Relaxed structures: amorphous Sn47In27Ga26 oxide

A learned potential made each cell by melting and quenching, and DFT then relaxed it at 0 K.

A cell of the glass, with its volume free (Ga10In10O64Sn17), relaxed in r2SCAN+rVV10:
101
Lattice="10.8217 0 0 0 10.8217 0 0 0 10.8217" pbc="T T T"
Ga 9.108 6.031 0.041
Sn 6.637 1.732 0.236
O 10.095 10.029 0.168
O 10.699 1.643 0.34
O 7.358 5.233 0.384
Sn 5.609 9.524 0.407
O 2.027 0.245 0.54
O 2.648 2.793 0.483
O 7.412 10.47 0.451
O 2.541 5.539 0.701
O 10.005 4.405 0.81
Ga 2.691 9.43 1.003
O 1.308 8.305 1.409
O 4.984 5.71 1.481
O 8.213 1.804 1.562
In 4.139 3.817 1.573
O 6.294 8.165 1.603
Sn 1.344 1.745 1.768
O 4.195 10.072 1.92
O 5.708 2.44 1.975
Sn 6.821 6.347 1.996
O 8.864 6.479 2.04
In 9.197 10.714 2.01
Ga 2.004 6.654 2.085
Sn 9.989 4.755 2.814
O 0.3 0.388 2.906
O 0.446 6.265 2.922
O 0.244 3.015 3.044
O 2.857 1.691 3.126
O 3.152 7.487 3.254
O 8.715 9.043 3.277
Sn 7.23 2.193 3.352
O 3.347 4.343 3.401
O 8.329 3.915 3.491
O 6.159 0.335 3.645
Ga 9.866 7.572 3.594
Sn 4.148 0.193 3.679
O 8.72 0.96 4.004
O 6.35 6.053 3.962
In 4.227 5.998 4.413
O 9.318 6.071 4.536
Sn 10.674 1.474 4.605
Ga 2.903 3.033 4.652
O 6.37 3.372 4.795
O 0.26 8.408 4.78
In 7.423 9.891 4.765
Ga 2.149 8.104 4.91
O 3.212 9.728 4.863
Sn 7.681 5.02 5.218
O 4.006 1.453 5.349
O 2.329 6.321 5.401
O 1.263 2.784 5.483
O 0.814 0.172 5.842
O 3.886 3.976 6.003
O 8.87 10.087 6.189
O 9.683 1.977 6.334
O 6.203 9.172 6.345
O 6.753 1.096 6.391
Sn 5.435 2.691 6.439
O 4.694 6.63 6.441
O 9.183 4.456 6.486
O 7.666 6.594 6.629
Sn 10.673 9.364 6.601
In 2.759 0.128 6.653
O 1.758 8.749 6.894
Ga 8.503 0.858 7.114
In 0.122 3.413 7.137
In 2.966 5.518 7.187
O 6.525 4.036 7.417
Sn 9.568 6.16 7.46
Sn 6.102 7.5 7.473
O 0.675 5.419 7.642
O 4.592 1.631 7.924
O 9.776 8.069 7.868
In 5.787 10.638 7.931
O 3.909 9.75 7.973
O 10.146 10.631 8.378
Ga 2.655 8.529 8.536
O 2.065 1.149 8.606
O 7.69 0.406 8.737
O 2.923 4.052 8.799
O 2.857 6.753 8.899
O 8.691 5.399 9.085
O 5.72 6.225 9.086
O 6.516 8.859 9.126
O 0.049 3.285 9.193
Sn 6.832 4.529 9.32
Sn 3.563 2.272 9.512
O 1.331 9.164 9.65
Sn 8.511 9.583 9.575
Sn 0.677 0.299 9.8
In 1.3 4.935 9.824
O 7.9 2.808 9.873
O 5.114 0.566 10.339
O 5.29 3.294 10.265
O 0.097 6.468 10.391
Ga 9.619 2.998 10.534
In 4.2 6.468 10.506
O 8.918 7.926 10.565
O 3.908 8.574 10.632
Ga 0.079 8.246 10.765

A cell of the glass, with its volume free (Ga10In10O66Sn18), relaxed in r2SCAN+rVV10:
104
Lattice="11.1481 0 0 0 11.1481 0 0 0 11.1481" pbc="T T T"
In 2.07 0.789 0.149
O 3.451 2.402 0.275
In 7.632 10.853 0.261
O 9.641 3.708 0.518
In 1.367 7.009 0.812
O 3.455 10.594 0.782
Ga 5.236 2.293 0.855
O 10.448 6.6 0.891
O 4.875 6.058 1.041
O 5.911 0.569 1.05
O 1.97 4.967 1.082
O 0.942 8.997 1.11
Sn 10.367 1.939 1.219
In 8.98 8.021 1.345
O 6.756 3.312 1.44
O 0.341 0.259 1.488
Sn 6.621 5.295 1.73
O 7.585 9.504 1.848
In 10.261 4.949 2.044
Ga 3.469 5.306 2.294
O 4.795 8.986 2.335
O 8.921 1.449 2.545
O 7.463 6.948 2.462
O 2.677 6.958 2.501
Sn 4.686 11.038 2.488
O 0.103 3.194 2.581
O 4.491 1.911 2.723
Sn 0.384 9.82 2.854
O 5.145 4.804 3.089
O 10.036 8.476 3.106
O 8.467 4.553 3.229
Sn 6.598 8.671 3.352
O 2.773 4.05 3.683
Sn 3.419 8.334 3.724
O 3.045 10.538 3.711
O 0.158 5.517 3.922
O 6.059 10.645 3.98
Sn 8.486 2.46 4.13
Sn 4.597 3.259 4.233
O 1.39 8.558 4.169
Sn 0.894 3.55 4.401
O 10.593 10.616 4.408
O 5.243 7.638 4.476
O 1.057 1.619 4.742
O 6.613 2.936 4.819
O 7.85 9.019 4.925
In 9.216 5.398 5.027
Ga 9.7 9 4.963
Ga 2.528 0.583 5.064
O 9.991 3.403 5.205
Sn 1.056 6.766 5.249
O 3.04 6.958 5.227
O 8.512 0.958 5.525
O 3.822 1.865 5.531
O 10.096 7.177 5.631
Sn 7.04 10.737 5.814
O 4.853 4.666 5.863
O 1.343 4.677 6.116
In 10.725 0.51 6.226
Sn 4.721 6.643 6.315
Ga 6.501 3.949 6.465
O 7.824 5.196 6.506
O 1.776 10.923 6.526
O 5.238 10.888 6.661
O 10.278 9.484 6.761
O 5.89 7.985 7.026
O 1.051 7.361 7.138
Sn 4.551 1.4 7.414
O 7.814 10.152 7.524
O 6.134 2.578 7.632
Ga 2.524 4.557 7.561
O 0.003 1.836 7.667
O 3.385 6.204 7.833
Sn 10.284 7.726 7.779
O 3.595 3.124 8.074
O 9.985 5.689 8.078
In 10.603 3.653 8.195
Ga 2.22 10.691 8.247
O 6.06 5.216 8.323
Sn 6.771 8.848 8.552
O 3.088 9.115 8.624
Sn 8.008 5.556 8.704
Ga 2.144 7.528 8.665
O 8.348 7.562 8.674
O 8.594 3.613 8.938
O 3.658 0.521 8.982
Ga 5.191 3.728 9.039
O 1.298 4.452 9.005
O 0.316 8.014 9.416
O 1.103 11.013 9.671
O 6.325 10.331 9.838
O 5.451 7.907 9.92
O 3.995 4.696 10.101
In 4.359 9.79 10.235
O 6.027 2.602 10.257
Ga 4.465 6.459 10.435
O 2.719 7.143 10.413
In 11.038 9.697 10.549
Sn 2.235 3.805 10.659
Sn 7.917 3.173 10.8
O 7.487 5.28 10.852
O 9.1 9.379 10.871
O 8.864 1.328 10.98
O 0.783 2.406 10.994

A cell of the glass, with its volume free (Ga10In10O66Sn18), relaxed in r2SCAN+rVV10:
104
Lattice="10.8931 0 0 0 10.8931 0 0 0 10.8931" pbc="T T T"
O 5.166 3.187 0.018
O 4.663 0.436 0.132
O 2.137 1.324 0.106
Sn 0.175 0.819 0.298
O 7.464 0.854 0.307
O 5.479 8.491 0.345
Sn 9.998 8.542 0.301
O 9.96 2.54 0.838
O 8.535 7.132 0.8
Ga 4.05 9.653 0.755
Ga 5.819 1.67 0.949
In 3.701 4.52 1.146
O 2.597 8.451 1.277
O 9.659 10.363 1.264
In 6.394 7.169 1.662
O 0.042 5.074 1.793
Ga 8.024 0.136 2.016
O 2.058 3.444 1.955
O 0.834 0.695 2.245
Sn 2.636 1.52 2.185
O 5.259 5.464 2.156
O 10.711 8.117 2.182
O 4.473 2.343 2.254
O 7.203 9.39 2.32
O 6.65 1.276 2.64
O 2.586 6.039 2.551
Ga 1.583 7.551 2.622
O 3.871 10.492 2.563
Sn 9.635 3.022 2.744
In 9.573 6.37 2.767
O 8.363 4.55 2.877
Ga 1.462 4.668 3.34
In 10.851 10.028 3.291
O 9.165 1.142 3.362
O 5.132 8.033 3.517
O 7.614 6.898 3.555
Sn 5.078 1.193 3.874
In 4.279 6.067 3.888
O 1.679 8.896 3.899
O 0.507 6.361 4.12
O 3.025 1.377 4.219
O 0.03 3.607 4.172
Sn 7.018 8.8 4.186
Sn 3.63 9.261 4.313
O 3.106 4.332 4.41
O 9.037 9.482 4.376
Ga 7.489 5.069 4.528
O 5.432 10.287 4.835
O 0.204 0.23 5.124
O 8.266 3.339 5.213
O 5.746 5.202 5.157
O 3.311 7.361 5.348
O 5.524 2.389 5.396
Sn 9.183 0.27 5.456
O 8.874 5.777 5.701
O 7.346 0.778 5.806
In 1.854 1.141 6.006
Sn 4.281 3.839 5.976
In 1.105 7.091 6.01
O 2.951 10.143 5.958
Sn 10.07 4.067 6.087
O 7.138 8.642 6.149
Sn 7.196 2.592 6.794
O 0.518 2.697 6.785
O 3.118 5.201 6.944
O 3.07 2.547 6.975
O 0.454 5.322 7.048
In 8.585 7.415 6.966
O 10.474 8.277 7.001
In 5.971 10.404 7.013
Ga 3.793 6.913 7.195
O 9.204 10.782 7.449
O 5.797 3.867 7.494
O 4.793 8.528 7.515
O 8.937 3.343 7.67
O 2.164 7.78 7.764
Sn 1.814 3.923 7.931
Sn 3.053 9.64 7.932
O 1.419 10.871 7.936
O 4.267 0.324 8.077
Sn 10.703 9.793 8.327
O 6.824 1.39 8.352
O 4.79 6.271 8.661
O 7.625 6.941 8.704
O 6.613 9.686 8.889
O 3.467 3.697 9.245
Sn 5.841 7.878 9.329
Sn 7.989 0.144 9.388
Sn 5.537 4.473 9.392
O 9.084 9.243 9.532
O 9.795 1.226 9.588
In 3.728 1.652 9.57
Sn 9.483 3.274 9.634
O 0.694 3.644 9.618
O 3.36 8.964 9.834
O 7.557 4.016 9.883
O 9.769 5.211 10.081
Ga 8.08 5.882 10.228
O 0.547 9.876 10.296
O 0.443 7.232 10.441
Ga 2.277 7.607 10.521
O 6.235 6.075 10.642
O 2.473 5.733 10.706
Ga 0.603 5.264 10.864

A cell of the glass, with its volume free (Ga9In11O64Sn17), relaxed in r2SCAN+rVV10:
101
Lattice="10.8566 0 0 0 10.8566 0 0 0 10.8566" pbc="T T T"
Ga 1.517 5.086 0.039
In 10.458 2.897 0.141
O 4.878 8.307 0.134
O 3.813 0.561 0.38
Ga 9.483 6.513 0.364
Sn 0.219 9.984 0.351
O 7.617 6.99 0.609
O 9.057 0.019 0.889
O 9.976 8.375 0.88
O 7.14 4.08 1.077
O 4.673 2.802 1.17
Sn 8.05 8.863 1.267
Sn 3.738 7.216 1.371
O 0.829 4.247 1.469
O 9.424 2.528 1.925
Ga 3.828 1.343 2.01
O 6.764 10.358 1.966
O 9.626 6.041 2.153
O 1.863 7.19 2.213
O 1.05 10.158 2.218
Sn 5.595 4.134 2.344
O 4.431 5.693 2.281
Sn 8.173 1.02 2.465
In 8.6 4.319 2.742
O 3.911 8.775 2.785
O 2.38 2.058 2.903
In 0.546 5.646 3.12
O 6.888 2.346 3.206
O 7.906 8.514 3.253
O 4.726 0.479 3.426
O 6.886 5.141 3.548
Sn 1.921 8.736 3.458
In 0.755 0.911 3.595
Sn 5.764 9.574 3.602
O 9.541 0.483 3.854
O 4.691 3.405 4.022
O 0.175 7.722 4.286
O 9.933 4.549 4.35
O 2.081 5.17 4.401
Ga 9.179 7.939 4.415
Sn 2.744 3.274 4.6
O 6.94 0.011 4.76
Sn 5.634 1.727 4.813
O 1.656 10.198 4.842
O 5.624 8.09 4.913
O 0.892 2.486 4.976
In 6.496 6.052 5.294
O 3.622 1.706 5.523
O 8.273 2.396 5.613
O 8.303 6.989 5.744
O 2.554 7.673 5.685
Sn 8.711 0.413 5.759
O 9.491 9.342 5.821
Sn 10.17 3.347 5.929
Ga 2.15 5.809 6.207
O 4.462 10.218 6.211
In 0.705 8.847 6.257
O 3.227 4.162 6.467
O 6.218 4.294 6.506
Sn 4.387 8.273 6.603
O 4.973 6.415 6.733
O 10.256 1.268 6.754
O 6.077 1.624 6.798
Sn 2.919 0.526 6.894
O 0.633 4.666 6.922
Ga 7.372 3.06 7.261
In 8.199 8.443 7.327
O 8.988 4.052 7.421
O 1.433 10.267 7.633
O 7.915 10.613 7.571
O 0.386 7.405 7.69
O 1.767 1.969 7.8
Ga 5.889 10.83 7.762
Sn 4.82 4.796 7.893
O 6.06 8.806 7.851
Ga 2.085 3.789 8.107
O 2.635 5.82 8.1
In 10.006 5.623 8.35
O 3.413 8.446 8.397
O 4.117 0.455 8.536
Sn 0.239 0.883 8.564
O 8.412 6.989 8.702
O 6.64 3.186 9.028
O 3.793 3.522 9.02
Sn 1.839 7.405 9.141
O 10.104 10.072 9.287
O 9.386 1.873 9.394
O 5.875 5.621 9.464
O 6.364 0.605 9.562
O 0.957 3.854 9.619
Sn 8.297 0.188 9.677
In 6.464 7.572 9.707
In 4.898 2.051 10.017
In 3.741 9.813 10.027
Ga 7.275 4.508 10.158
O 0.276 6.413 10.153
O 7.589 9.265 10.207
O 9.126 4.802 10.274
O 1.821 8.976 10.472
O 0.79 1.005 10.59
O 2.883 6.28 10.639

A cell of the glass, with its volume free (Ga9In9O61Sn17), relaxed in r2SCAN+rVV10:
96
Lattice="10.6166 0 0 0 10.6166 0 0 0 10.6166" pbc="T T T"
O 5.192 6.946 0.038
In 7.156 1.009 0.126
Ga 1.109 5.918 0.428
In 8.981 8.187 0.408
O 0.346 4.227 0.611
O 5.006 4.01 0.744
O 2.622 1.683 1.044
O 10.564 1.651 0.999
O 8.181 2.783 0.968
O 5.325 1.117 1.107
O 3.345 9.237 1.18
O 8.374 10.251 1.21
O 7.694 6.31 1.475
O 0.771 9.789 1.56
Sn 1.32 2.98 1.816
Sn 5.803 6.978 1.937
Ga 9.968 0.232 2.003
O 5.97 9.003 1.98
Sn 7.646 4.353 2.132
O 2.701 4.41 2.18
O 1.14 6.687 2.157
O 9.241 8.156 2.498
Sn 1.97 8.548 2.601
Sn 4.607 10.521 2.577
In 4.724 3.513 2.908
O 5.929 5.247 2.938
O 9.444 4.655 3.024
O 3.94 7.012 2.956
In 7.696 9.43 3.189
O 3.832 1.659 3.427
O 6.757 2.913 3.352
Sn 10.045 6.641 3.488
O 9.304 0.188 3.696
O 0.897 2.604 3.686
Ga 2.585 5.47 3.698
O 3.215 9.603 3.748
O 6.212 0.151 4.052
O 0.797 8.033 4.32
O 6.69 7.897 4.373
O 0.842 5.436 4.628
O 3.475 3.96 4.673
Ga 4.722 7.307 4.719
In 10.134 3.813 4.918
O 1.4 0.342 5.025
Sn 2.492 2.133 5.027
O 9 6.234 5.122
In 6.934 1.94 5.155
O 3.064 6.505 5.214
Sn 10.1 0.503 5.521
O 8.971 2.229 5.593
O 5.618 5.933 5.619
Ga 2.842 9.746 5.662
O 4.418 8.728 5.847
Ga 7.349 6.582 5.865
In 6.284 9.523 5.888
O 3.7 0.764 6.061
O 8.427 10.041 6.11
O 0.977 2.887 6.248
Sn 1.307 6.85 6.157
O 5.945 3.195 6.627
In 4.119 4.915 6.581
O 1.829 8.681 6.807
O 6.412 0.678 6.968
O 6.973 7.977 7.139
O 3.393 3.017 7.224
O 7.913 5.322 7.241
O 10.489 0.049 7.438
O 2.159 5.436 7.392
O 10.402 7.261 7.479
Sn 4.718 1.534 7.625
Sn 1.628 3.564 8.108
Sn 8.491 10.433 8.139
Ga 0.497 8.967 8.162
Sn 6.741 4.045 8.304
O 10.417 4.334 8.525
O 5.177 5.31 8.522
Sn 9.254 5.998 8.654
O 4.346 8.595 8.694
Sn 6.147 7.976 8.979
O 8.477 1.586 9.13
O 3.577 0.956 9.201
O 0.776 2.083 9.239
O 5.816 2.415 9.226
O 6.91 9.902 9.338
O 9.658 9.341 9.372
O 7.853 7.194 9.548
O 1.712 9.189 9.542
O 8.168 4.427 9.653
O 2.928 3.883 9.752
Sn 9.678 2.99 10.049
Ga 3.269 8.335 10.126
Ga 4.16 5.329 10.154
In 1.546 0.433 10.33
O 10.306 6.729 10.254
O 2.694 6.529 10.366
Sn 4.146 2.376 10.521

A cell of the glass, with its volume free (Ga10In10O64Sn17), relaxed in r2SCAN+rVV10:
101
Lattice="10.7954 0 0 0 10.7954 0 0 0 10.7954" pbc="T T T"
O 4.048 1.147 0.01
Sn 6.779 8.042 0.229
O 10.21 10.378 0.207
In 8.514 0.844 0.438
In 1.237 6.208 0.508
O 5.123 6.749 0.516
O 0.738 8.158 0.606
In 1.453 10.151 0.731
O 3.338 9.324 0.898
In 5.547 2.718 0.952
O 9.834 5.227 1.039
Ga 4.882 10.41 1.142
O 6.432 0.885 1.331
O 8.602 7.95 1.288
Ga 10.693 3.636 1.439
O 1.628 2.684 1.523
O 9.756 2.1 1.617
O 2.71 5.313 1.791
O 6.052 9.024 1.787
O 5.851 4.297 2.307
Sn 4.551 5.99 2.366
O 8.6 10.624 2.351
O 4.005 2.417 2.781
O 1.46 10.372 2.907
Ga 6.872 0.232 3.096
Sn 2.383 3.74 3.1
O 0.422 4.399 3.147
O 3.564 7.659 3.142
O 4.874 10.672 3.138
In 10.443 0.81 3.169
O 0.034 7.695 3.205
Sn 8.841 8.638 3.182
O 6.117 6.854 3.29
Sn 5.171 8.7 3.84
In 3.147 0.703 4.097
O 1.49 2.101 4.056
Sn 5.41 3.288 4.081
Sn 1.787 8.41 4.148
O 7.109 9.436 4.138
O 6.864 1.8 4.158
O 3.863 4.762 4.156
Sn 10.544 5.948 4.304
O 8.682 6.874 4.326
O 9.87 9.915 4.365
O 1.694 6.377 4.59
O 9.538 2.093 4.661
O 3.301 9.565 4.903
Ga 6.957 6.444 4.962
O 6.521 4.589 5.124
O 4.429 2.063 5.411
Ga 8.01 1.809 5.645
O 5.653 7.696 5.606
Sn 0.334 2.777 5.652
O 10.267 4.622 5.769
O 0.709 8.422 5.989
O 0.615 0.709 6.148
O 2.154 3.605 6.104
In 2.907 5.644 6.086
Sn 10.126 9.838 6.305
O 8.438 0.258 6.595
O 3.221 7.545 6.847
O 7.491 6.146 6.852
O 7.422 2.853 7.037
Ga 6.573 4.545 7.029
Sn 3.726 2.737 7.15
O 4.557 4.654 7.203
Ga 4.889 8.147 7.205
O 8.622 8.567 7.157
O 1.298 5.909 7.539
O 5.592 9.923 7.515
O 2.968 0.868 7.587
O 10.792 2.579 7.769
In 1.5 7.979 8.041
Sn 7.531 10.035 8.101
Sn 1.036 0.83 8.159
Sn 8.778 6.799 8.212
O 0.108 9.89 8.225
O 5.174 1.893 8.422
Sn 0.564 4.381 8.443
O 2.504 3.362 8.657
O 9.412 4.891 8.69
Sn 4.327 0.089 8.93
Ga 6.916 2.502 8.853
O 6.488 4.391 8.933
O 5.213 7.411 8.868
O 2.941 9.37 8.994
O 7.736 0.866 9.229
O 10.401 7.445 9.196
In 4.613 5.454 9.393
O 2.751 6.677 9.848
O 8.061 9.106 9.815
O 7.655 6.59 9.91
O 1.46 1.081 10.086
Ga 3.844 8.183 10.232
O 5.415 9.665 10.19
O 0.951 4.225 10.43
In 8.31 4.754 10.535
Sn 2.572 2.719 10.57
O 7.493 2.876 10.731
O 4.195 3.899 10.729
Ga 9.832 8.58 10.674
